Relaxed structures from a DFT study of these cases:
- an O vacancy with added F near the interface of amorphous HfO2 on amorphous In2O3
- an O vacancy near the interface of amorphous HfO2 on amorphous In2O3

They can include metastable forms and reference structures, such as a clean host or a free molecule. Learned potentials proposed many of the starting structures, and made any amorphous part.

A periodic cell (FHf40In52O157, net moment 1 μB), relaxed in r2SCAN:
250
Lattice="11 0 0 0 11 0 0 0 26.2338" pbc="T T T"
O 9.53 7.148 0.248
Hf 7.719 8.149 0.2
O 5.846 9.477 0.248
Hf 5.582 5.498 0.314
O 0.004 4.585 0.408
O 3.896 6.469 0.508
In 9.854 0.247 0.627
O 1.078 0.845 0.565
In 1.817 5.708 0.558
O 7.749 0.869 0.733
O 2.729 3.693 0.992
O 2.793 9.679 1.106
In 5.743 0.359 1.383
In 0.773 2.93 1.436
In 4.325 8.303 1.408
O 3.79 1.281 1.588
O 6.508 7.189 1.621
O 8.678 9.335 1.651
O 9.92 1.994 1.894
In 10.726 8.319 1.873
In 7.953 2.885 2.041
O 5.579 4.63 2.096
O 1.512 7.242 2.075
In 2.13 0.158 2.439
O 6.121 2.043 2.609
In 4.198 3.091 2.678
O 1.016 4.75 2.914
O 0.195 10.194 3.043
O 8.261 4.733 3.068
O 5.638 10.185 3.22
O 1.387 1.954 3.305
In 7.504 9.205 3.322
In 6.486 5.96 3.442
O 4.273 7.49 3.38
In 10.168 5.353 3.643
In 2.372 6.425 3.779
O 10.052 7.484 3.753
In 10.301 1.409 3.924
O 8.263 1.987 4.08
O 3.494 4.51 4.188
In 6.376 0.959 4.549
O 7.138 7.604 4.489
O 2.676 10.534 4.493
O 4.395 2.022 4.599
In 1.562 3.605 4.693
O 10.423 3.409 4.769
In 4.253 9.03 4.844
O 7.923 10.426 4.946
In 0.769 9.521 4.984
O 2.249 8.023 5.268
O 6.429 5.032 5.406
In 8.299 3.598 5.484
O 1.255 5.577 5.586
In 8.921 7.538 5.632
O 10.742 0.437 5.71
O 9.236 5.513 5.701
In 4.826 3.73 5.803
In 3.255 0.906 6.012
O 6.697 2.397 6.212
O 5.098 10.693 6.163
O 1.814 2.445 6.428
O 10.38 8.851 6.483
O 4.619 7.911 6.642
In 9.009 10.524 6.682
In 2.638 6.7 6.983
In 10.734 5.002 7.075
In 6.02 6.338 7.146
O 4.191 5.178 7.249
O 7.584 7.884 7.207
O 4.21 2.321 7.416
O 9.6 3.127 7.418
In 0.223 1.651 7.523
F 2.023 10.79 7.548
In 5.998 1.355 7.862
In 5.707 9.325 7.898
O 1.576 4.962 8.134
O 7.411 10.766 8.097
O 10.209 0.03 8.4
O 10.135 6.543 8.399
In 2.978 3.551 8.538
O 7.286 5.144 8.602
O 1.743 7.648 8.591
In 0.234 9.037 8.614
O 4.647 10.953 9.021
In 8.233 7.141 9.119
O 5.927 7.63 9.126
O 1.501 2.057 9.32
In 8.667 3.48 9.342
O 6.595 2.376 9.601
In 2.643 0.291 9.713
O 9.464 8.854 9.735
In 0.785 5.986 9.769
O 10.479 4.289 9.914
In 8.603 10.808 10.005
O 4.021 4.143 10.197
In 6.012 4.476 10.171
O 1.317 9.89 10.387
O 9.306 1.79 10.619
In 5.559 0.829 10.872
O 6.632 10.005 10.863
In 0.329 2.823 11.085
O 7.881 7.289 11.22
In 5.647 7.991 11.18
O 7.826 4.259 11.292
O 3.536 7.401 11.265
O 3.584 1.106 11.408
O 0.418 7.135 11.45
O 1.648 4.72 11.526
O 5.711 5.874 11.736
In 9.647 8.254 11.845
In 1.964 8.57 11.887
In 3.643 5.393 11.976
O 9.009 10.284 12.071
In 8.267 2.588 12.431
O 6.713 1.207 12.512
O 0.936 1.564 12.749
In 7.642 5.84 12.762
O 10.22 3.666 12.856
In 0.199 5.498 12.956
In 3.009 2.25 13.078
O 4.445 3.695 13.134
O 5.818 8.659 13.203
In 7.157 10.261 13.208
O 0.198 9.027 13.294
O 9.478 6.774 13.43
In 10.425 10.952 13.404
O 3.114 9.068 13.557
O 9.253 1.581 14.025
O 7.207 3.524 14.172
O 1.594 3.928 14.215
O 3.965 6.087 14.168
O 3.635 1.02 14.625
Hf 0.113 2.652 14.605
O 6.684 6.047 14.593
O 0.771 6.432 14.746
Hf 4.522 8.096 14.728
O 8.767 9.33 14.665
Hf 5.387 4.333 14.816
In 2.24 10.434 14.825
O 6.887 0.362 15.144
Hf 10.439 8.026 15.142
O 0.494 0.548 15.154
Hf 2.424 5.516 15.529
Hf 7.928 2.223 15.613
O 9.686 3.657 15.645
O 1.199 8.832 15.72
O 3.584 3.866 15.933
O 6.18 8.447 15.85
O 3.859 9.758 16.087
Hf 4.923 0.63 16.2
O 5.894 2.618 16.253
O 9.223 6.55 16.271
O 3.34 7.187 16.342
Hf 7.141 6.85 16.459
Hf 8.079 10.086 16.48
O 9.132 0.847 16.587
O 0.891 2.458 16.603
O 5.691 5.371 16.723
O 10.048 9.385 16.895
Hf 9.397 4.753 17.287
Hf 0.087 0.774 17.404
O 1.732 5.068 17.373
Hf 2.275 8.536 17.389
O 8.039 3.246 17.467
O 6.253 10.736 17.482
O 3.664 1.182 17.634
Hf 2.567 3.134 17.652
O 7.841 8.384 17.761
O 1.524 10.429 17.871
Hf 6.242 3.997 18.009
O 0.66 7.497 18.127
O 7.653 5.626 18.248
O 4.399 3.454 18.555
O 10.607 4.464 18.79
Hf 9.92 8.63 18.806
O 8.488 10.391 18.813
O 10.079 1.572 19.036
O 1.496 1.683 18.954
Hf 6.578 9.681 19.12
O 3.17 9.054 19.202
Hf 2.928 0.163 19.373
Hf 1.21 5.837 19.368
O 5.842 7.843 19.361
O 2.132 3.903 19.638
O 3.15 6.282 19.565
O 9.069 7.193 19.895
O 4.968 10.722 19.91
Hf 0.241 2.938 20.133
O 6.139 4.471 20.084
Hf 7.154 6.406 20.211
O 10.512 9.904 20.238
Hf 8.947 0.603 20.425
Hf 4.096 3.672 20.526
Hf 4.035 7.678 20.505
O 7.211 1.8 20.586
O 0.521 7.419 20.648
O 3.674 1.707 20.78
O 7.196 10.241 21.052
O 0.292 4.914 21.185
O 1.936 10.757 21.209
O 9.587 2.491 21.34
O 8.437 5.134 21.285
Hf 5.633 0.775 21.534
O 5.49 6.657 21.503
Hf 0.861 9.1 21.722
Hf 7.459 3.487 21.828
Hf 9.911 6.53 21.832
O 1.098 2.471 21.991
O 3.205 4.726 21.981
O 7.811 7.597 21.982
O 2.799 8.065 22.042
O 5.38 2.85 22.147
O 9.34 0.121 22.368
O 10.026 8.525 22.628
O 4.267 10.925 22.725
Hf 2.482 1.064 22.82
Hf 8.058 9.559 22.876
Hf 1.328 4.447 23.021
O 6.472 4.78 23.193
O 0.659 6.46 23.21
Hf 10.243 1.787 23.283
Hf 6.506 6.801 23.371
O 6.797 0.318 23.508
O 8.219 2.767 23.506
Hf 4.453 4.398 23.614
O 6.174 8.83 23.633
O 0.826 0.598 23.823
O 3.003 2.824 23.813
O 1.172 9.04 23.808
O 9.217 6.282 23.881
O 10.761 3.659 24.003
O 4.581 6.434 23.967
Hf 2.643 7.313 24.004
O 2.511 5.231 24.507
Hf 5.046 10.307 24.531
Hf 10.487 7.875 24.671
O 8.597 9.014 24.787
O 3.155 0.431 24.861
O 3.541 8.916 24.906
O 9.378 1.121 25.015
Hf 7.452 1.772 25.104
In 9.417 4.765 25.331
O 6.912 6.554 25.407
O 4.992 3.886 25.507
Hf 1.796 10.091 25.549
O 5.502 1.133 25.574
O 1.293 7.383 25.6
In 3.55 2.244 25.874
O 7.86 3.6 26.183
O 10.887 9.499 26.23

A periodic cell (FHf40In52O157, charge +1), relaxed in r2SCAN:
250
Lattice="11 0 0 0 11 0 0 0 26.2338" pbc="T T T"
O 10.882 9.504 0.011
Hf 7.716 8.149 0.204
Hf 5.61 5.474 0.328
O 9.527 7.154 0.261
O 5.834 9.47 0.276
O 10.994 4.587 0.428
In 1.821 5.699 0.534
O 3.914 6.437 0.523
In 9.842 0.249 0.625
O 1.072 0.848 0.578
O 7.739 0.881 0.744
O 2.725 3.688 1.005
O 2.778 9.677 1.117
In 5.736 0.353 1.394
In 0.769 2.927 1.442
In 4.299 8.29 1.38
O 3.787 1.277 1.601
O 6.542 7.169 1.64
O 8.676 9.345 1.661
O 9.921 1.987 1.905
In 10.726 8.313 1.871
In 7.95 2.865 2.047
O 5.589 4.615 2.118
O 1.51 7.229 2.069
In 2.125 0.157 2.444
O 6.117 2.032 2.63
In 4.194 3.086 2.684
O 1.017 4.744 2.93
O 8.257 4.689 3.141
O 0.202 10.182 3.065
O 5.647 10.188 3.25
O 1.389 1.949 3.319
In 7.504 9.186 3.322
O 4.27 7.498 3.368
In 6.488 5.955 3.452
In 10.175 5.348 3.656
In 2.376 6.418 3.768
O 10.038 7.474 3.752
In 10.311 1.395 3.929
O 8.272 1.946 4.086
O 3.492 4.513 4.197
O 7.131 7.598 4.506
O 2.683 10.528 4.507
In 6.38 0.944 4.552
O 4.386 2.028 4.606
In 1.559 3.603 4.703
O 10.422 3.397 4.777
In 4.264 9.03 4.834
In 0.781 9.512 4.995
O 7.929 10.39 4.963
O 2.256 8.01 5.264
In 8.298 3.599 5.447
O 6.423 5.039 5.419
O 1.244 5.573 5.594
In 8.919 7.529 5.635
O 10.751 0.425 5.719
O 9.241 5.507 5.722
In 4.826 3.734 5.803
In 3.257 0.911 6.011
O 6.697 2.405 6.194
O 5.115 10.711 6.162
O 1.809 2.442 6.439
O 10.387 8.836 6.483
O 4.632 7.925 6.633
In 9.019 10.512 6.685
In 2.634 6.686 6.977
In 10.729 4.989 7.098
In 6.02 6.342 7.15
O 4.191 5.186 7.247
O 7.595 7.881 7.219
O 4.212 2.327 7.411
O 9.599 3.107 7.415
In 0.221 1.639 7.531
F 2.034 10.785 7.529
In 5.999 1.345 7.828
In 5.725 9.321 7.896
O 1.581 4.953 8.135
O 7.419 10.767 8.09
O 10.214 0.011 8.399
O 10.142 6.543 8.419
In 2.969 3.534 8.542
O 7.282 5.139 8.599
O 1.745 7.632 8.581
In 0.217 8.993 8.622
O 4.649 10.942 8.98
In 8.232 7.126 9.132
O 5.918 7.619 9.118
O 1.506 2.032 9.313
In 8.664 3.468 9.337
O 6.594 2.371 9.565
In 2.643 0.259 9.688
O 9.452 8.847 9.744
In 0.798 5.966 9.786
O 10.497 4.253 9.876
In 8.614 10.8 10.017
O 4.015 4.119 10.2
In 6.003 4.467 10.167
O 1.325 9.859 10.356
O 9.295 1.781 10.604
In 5.572 0.819 10.821
O 6.624 9.992 10.827
In 0.329 2.812 11.097
O 7.871 7.273 11.223
In 5.631 7.972 11.173
O 7.819 4.249 11.273
O 3.517 7.392 11.257
O 3.605 1.062 11.362
O 0.399 7.131 11.448
O 1.64 4.731 11.519
O 5.701 5.861 11.731
In 9.63 8.247 11.862
In 1.942 8.564 11.893
In 3.632 5.391 11.986
O 8.974 10.276 12.085
In 8.262 2.582 12.422
O 6.69 1.216 12.48
O 1.003 1.638 12.762
O 10.2 3.671 12.835
In 7.633 5.819 12.77
In 3.048 2.208 13.027
In 0.198 5.496 12.98
O 4.423 3.694 13.131
O 5.798 8.654 13.183
In 7.094 10.272 13.187
O 0.183 9.008 13.301
O 9.464 6.761 13.441
O 3.106 9.063 13.549
In 10.234 10.824 13.634
O 9.243 1.601 14.022
O 7.193 3.52 14.159
O 1.535 4.018 14.241
O 3.958 6.091 14.17
O 3.645 1.011 14.606
Hf 0.126 2.656 14.577
O 6.67 6.041 14.597
Hf 4.512 8.103 14.736
O 8.787 9.375 14.654
Hf 5.372 4.332 14.821
O 0.77 6.466 14.763
In 2.231 10.442 14.799
O 6.877 0.36 15.132
O 0.493 0.559 15.155
Hf 10.443 7.996 15.175
Hf 2.417 5.525 15.539
Hf 7.922 2.231 15.614
O 9.675 3.647 15.64
O 1.186 8.864 15.725
O 6.203 8.461 15.82
O 3.568 3.866 15.929
O 3.851 9.765 16.077
Hf 4.911 0.636 16.201
O 5.886 2.622 16.248
O 9.2 6.541 16.273
O 3.338 7.207 16.344
Hf 7.125 6.846 16.469
Hf 8.052 10.081 16.497
O 9.126 0.834 16.573
O 0.893 2.468 16.59
O 5.676 5.368 16.728
O 10.014 9.347 16.894
Hf 9.387 4.742 17.285
Hf 0.083 0.802 17.412
O 1.731 5.078 17.383
Hf 2.264 8.554 17.388
O 8.028 3.24 17.471
O 6.239 10.74 17.484
O 3.646 1.184 17.63
Hf 2.558 3.143 17.656
O 7.81 8.381 17.773
O 1.494 10.438 17.889
Hf 6.233 3.996 18.017
O 0.653 7.503 18.118
O 7.642 5.621 18.253
O 4.389 3.453 18.56
O 10.599 4.469 18.79
Hf 9.915 8.632 18.819
O 8.475 10.395 18.811
O 10.063 1.585 19.038
O 1.482 1.699 18.953
Hf 6.563 9.688 19.132
O 3.16 9.066 19.201
Hf 2.913 0.173 19.379
Hf 1.2 5.846 19.368
O 5.825 7.851 19.369
O 2.121 3.912 19.647
O 3.14 6.286 19.574
O 9.053 7.2 19.902
O 4.955 10.735 19.914
Hf 0.227 2.949 20.14
O 6.125 4.477 20.09
Hf 7.14 6.411 20.213
O 10.494 9.917 20.248
Hf 8.936 0.608 20.43
Hf 4.082 3.684 20.531
Hf 4.021 7.688 20.506
O 7.199 1.808 20.595
O 0.501 7.435 20.64
O 3.661 1.717 20.788
O 7.184 10.249 21.06
O 0.278 4.923 21.19
O 1.923 10.768 21.213
O 9.576 2.496 21.349
O 8.422 5.143 21.293
Hf 5.619 0.788 21.536
O 5.476 6.664 21.506
Hf 0.846 9.11 21.725
Hf 7.446 3.496 21.837
Hf 9.899 6.538 21.836
O 1.085 2.479 22
O 3.192 4.732 21.993
O 7.799 7.603 21.993
O 2.785 8.08 22.043
O 5.367 2.86 22.156
O 9.327 0.13 22.377
O 10.015 8.531 22.635
O 4.258 10.932 22.734
Hf 2.47 1.072 22.825
Hf 8.05 9.564 22.884
Hf 1.317 4.454 23.025
O 6.459 4.789 23.206
O 0.66 6.472 23.207
Hf 10.234 1.794 23.289
Hf 6.48 6.811 23.37
O 6.789 0.33 23.524
O 8.21 2.787 23.522
Hf 4.441 4.402 23.622
O 6.168 8.841 23.65
O 0.816 0.606 23.833
O 2.994 2.828 23.824
O 1.161 9.049 23.814
O 9.225 6.285 23.895
O 10.757 3.663 24.016
O 4.557 6.442 23.96
Hf 2.629 7.321 23.998
O 2.494 5.236 24.523
Hf 5.035 10.315 24.535
Hf 10.48 7.878 24.674
O 8.596 9.023 24.798
O 3.146 0.433 24.87
O 3.533 8.915 24.922
O 9.365 1.134 25.025
Hf 7.437 1.777 25.105
In 9.412 4.76 25.336
O 6.897 6.566 25.408
O 4.987 3.881 25.515
O 5.492 1.13 25.592
O 1.288 7.392 25.606
Hf 1.786 10.094 25.552
In 3.543 2.243 25.881
O 7.838 3.623 26.207

A periodic cell (FHf40In52O157, charge +1), relaxed in HSE06:
250
Lattice="11 0 0 0 11 0 0 0 26.2338" pbc="T T T"
O 10.877 9.508 0.023
Hf 7.724 8.121 0.236
O 9.53 7.169 0.292
O 5.789 9.45 0.315
O 0.004 4.55 0.418
Hf 5.605 5.499 0.353
In 1.81 5.674 0.534
O 3.898 6.439 0.522
In 9.84 0.244 0.628
O 1.057 0.867 0.577
O 7.748 0.854 0.74
O 2.726 3.674 1.006
O 2.718 9.711 1.1
In 4.194 8.309 1.33
In 5.742 0.35 1.406
In 0.772 2.914 1.444
O 3.797 1.284 1.613
O 6.584 7.082 1.622
O 8.663 9.336 1.688
O 9.928 1.958 1.924
In 10.74 8.313 1.88
In 7.973 2.843 2.044
O 5.591 4.621 2.138
O 1.513 7.207 2.055
In 2.115 0.172 2.442
O 6.14 2.034 2.618
In 4.213 3.097 2.68
O 1.018 4.737 2.929
O 8.306 4.662 3.126
O 0.232 10.156 3.079
O 1.383 1.952 3.319
O 4.219 7.603 3.321
O 5.682 10.24 3.285
In 6.593 5.927 3.434
In 7.517 9.235 3.358
In 10.199 5.344 3.662
In 2.389 6.442 3.759
O 10.079 7.451 3.754
In 10.321 1.422 3.952
O 8.287 1.967 4.098
O 3.485 4.541 4.185
O 7.198 7.593 4.462
O 2.695 10.555 4.517
In 6.395 0.982 4.555
O 4.407 2.085 4.602
In 1.575 3.618 4.694
O 10.443 3.405 4.798
In 4.262 9.071 4.82
In 0.802 9.531 5.006
O 7.94 10.423 4.988
O 2.264 8.018 5.269
O 6.437 5.071 5.412
In 8.32 3.607 5.457
O 1.254 5.578 5.595
In 8.956 7.526 5.625
O 10.754 0.433 5.72
O 9.257 5.504 5.714
In 4.832 3.791 5.79
In 3.284 0.956 5.995
O 6.711 2.445 6.184
O 5.133 10.788 6.158
O 1.813 2.44 6.414
O 10.401 8.848 6.476
O 4.681 8 6.604
In 9.04 10.513 6.695
In 2.619 6.7 6.966
In 10.745 4.992 7.088
In 6.031 6.391 7.133
O 4.2 5.26 7.213
O 7.632 7.871 7.199
O 4.229 2.395 7.394
O 9.631 3.122 7.437
In 0.241 1.65 7.527
F 2.074 10.81 7.522
In 6.008 1.378 7.796
In 5.745 9.368 7.882
O 1.585 4.955 8.142
O 7.437 10.794 8.082
O 10.242 0.02 8.393
O 10.131 6.504 8.422
In 2.979 3.555 8.549
O 7.283 5.162 8.607
O 1.715 7.629 8.556
In 0.245 9.034 8.636
O 4.673 10.98 8.948
In 8.245 7.14 9.116
O 5.94 7.672 9.095
O 1.535 2.044 9.304
In 8.684 3.48 9.35
O 6.606 2.391 9.534
In 2.677 0.281 9.673
O 9.481 8.86 9.74
In 0.78 5.973 9.781
O 10.506 4.25 9.906
In 8.632 10.8 10.028
O 4.036 4.146 10.182
In 6.02 4.478 10.154
O 1.389 9.867 10.336
O 9.295 1.78 10.601
In 5.622 0.833 10.771
O 6.641 10.006 10.799
In 0.362 2.838 11.108
In 5.639 7.979 11.15
O 7.891 7.283 11.2
O 3.668 1.056 11.325
O 7.816 4.242 11.281
O 3.535 7.409 11.262
O 0.409 7.153 11.435
O 1.651 4.776 11.516
O 5.714 5.877 11.701
In 9.64 8.249 11.862
In 1.949 8.568 11.88
In 3.646 5.407 11.97
O 8.96 10.26 12.107
O 6.702 1.218 12.45
In 8.277 2.579 12.422
O 1.1 1.725 12.745
In 7.641 5.837 12.738
O 10.213 3.673 12.831
In 3.137 2.165 12.991
In 0.213 5.503 12.983
O 4.417 3.714 13.119
O 5.781 8.674 13.154
In 7.064 10.282 13.161
O 0.164 9.011 13.306
O 9.475 6.746 13.415
O 3.086 9.081 13.532
In 10.157 10.769 13.724
O 9.261 1.598 14.01
O 7.184 3.465 14.161
O 3.971 6.098 14.166
O 1.498 4.077 14.269
Hf 0.148 2.658 14.549
O 3.67 0.994 14.595
O 6.708 5.992 14.574
Hf 4.491 8.111 14.719
O 8.776 9.335 14.673
Hf 5.389 4.319 14.812
O 0.79 6.497 14.751
In 2.232 10.448 14.789
O 6.89 0.338 15.124
O 0.506 0.563 15.118
Hf 10.453 7.977 15.18
Hf 2.427 5.525 15.53
Hf 7.936 2.214 15.613
O 9.679 3.61 15.649
O 1.176 8.891 15.729
O 6.184 8.419 15.79
O 3.58 3.868 15.92
O 3.844 9.768 16.064
Hf 4.919 0.627 16.203
O 5.894 2.603 16.256
O 9.202 6.511 16.268
O 3.326 7.225 16.324
Hf 7.129 6.827 16.449
Hf 8.054 10.058 16.505
O 9.146 0.801 16.56
O 0.919 2.456 16.571
O 5.691 5.348 16.705
O 9.999 9.298 16.904
Hf 9.385 4.719 17.28
Hf 0.098 0.814 17.408
O 1.748 5.073 17.379
Hf 2.26 8.565 17.38
O 8.026 3.222 17.47
O 6.245 10.719 17.477
O 3.65 1.171 17.627
Hf 2.569 3.145 17.646
O 7.781 8.364 17.761
O 1.483 10.439 17.905
Hf 6.235 3.984 18.008
O 0.66 7.497 18.112
O 7.636 5.606 18.245
O 4.396 3.439 18.563
O 10.609 4.456 18.775
Hf 9.922 8.615 18.835
O 8.478 10.369 18.815
O 1.493 1.706 18.943
O 10.077 1.568 19.037
Hf 6.564 9.676 19.133
O 3.172 9.073 19.186
Hf 2.917 0.173 19.382
Hf 1.203 5.838 19.355
O 5.824 7.85 19.389
O 2.131 3.911 19.64
O 3.127 6.305 19.571
O 9.025 7.204 19.912
O 4.966 10.731 19.921
Hf 0.236 2.943 20.136
O 6.126 4.462 20.086
Hf 7.131 6.397 20.221
O 10.49 9.911 20.26
Hf 8.95 0.587 20.434
Hf 4.089 3.667 20.532
Hf 4.012 7.696 20.506
O 7.214 1.795 20.62
O 0.466 7.437 20.62
O 3.663 1.702 20.798
O 7.194 10.236 21.063
O 0.277 4.911 21.176
O 1.922 10.755 21.217
O 9.602 2.459 21.348
O 8.42 5.13 21.293
Hf 5.636 0.772 21.544
O 5.461 6.661 21.498
Hf 0.837 9.098 21.732
Hf 7.434 3.492 21.849
Hf 9.895 6.527 21.84
O 1.101 2.472 21.995
O 3.199 4.713 21.988
O 7.793 7.573 22.024
O 2.765 8.087 22.037
O 5.372 2.848 22.153
O 9.33 0.107 22.385
O 10.006 8.507 22.644
O 4.265 10.933 22.744
Hf 2.491 1.077 22.814
Hf 8.047 9.547 22.896
Hf 1.325 4.447 23.005
O 6.441 4.795 23.196
O 0.689 6.469 23.162
Hf 10.243 1.773 23.283
Hf 6.431 6.821 23.372
O 6.789 0.319 23.531
O 8.219 2.775 23.522
Hf 4.43 4.4 23.634
O 6.149 8.849 23.642
O 0.839 0.594 23.831
O 3.009 2.822 23.827
O 1.135 9.034 23.828
O 9.286 6.246 23.925
O 4.522 6.447 23.949
O 10.775 3.636 24.001
Hf 2.596 7.315 23.998
O 2.49 5.222 24.509
Hf 5.022 10.31 24.548
Hf 10.466 7.862 24.691
O 8.579 8.99 24.805
O 3.159 0.454 24.875
O 3.495 8.929 24.929
O 9.377 1.115 25.021
Hf 7.452 1.754 25.107
In 9.44 4.696 25.317
O 6.874 6.575 25.393
O 4.999 3.891 25.524
Hf 1.755 10.145 25.523
O 5.505 1.116 25.606
O 1.256 7.335 25.597
In 3.571 2.251 25.888
O 7.885 3.58 26.208
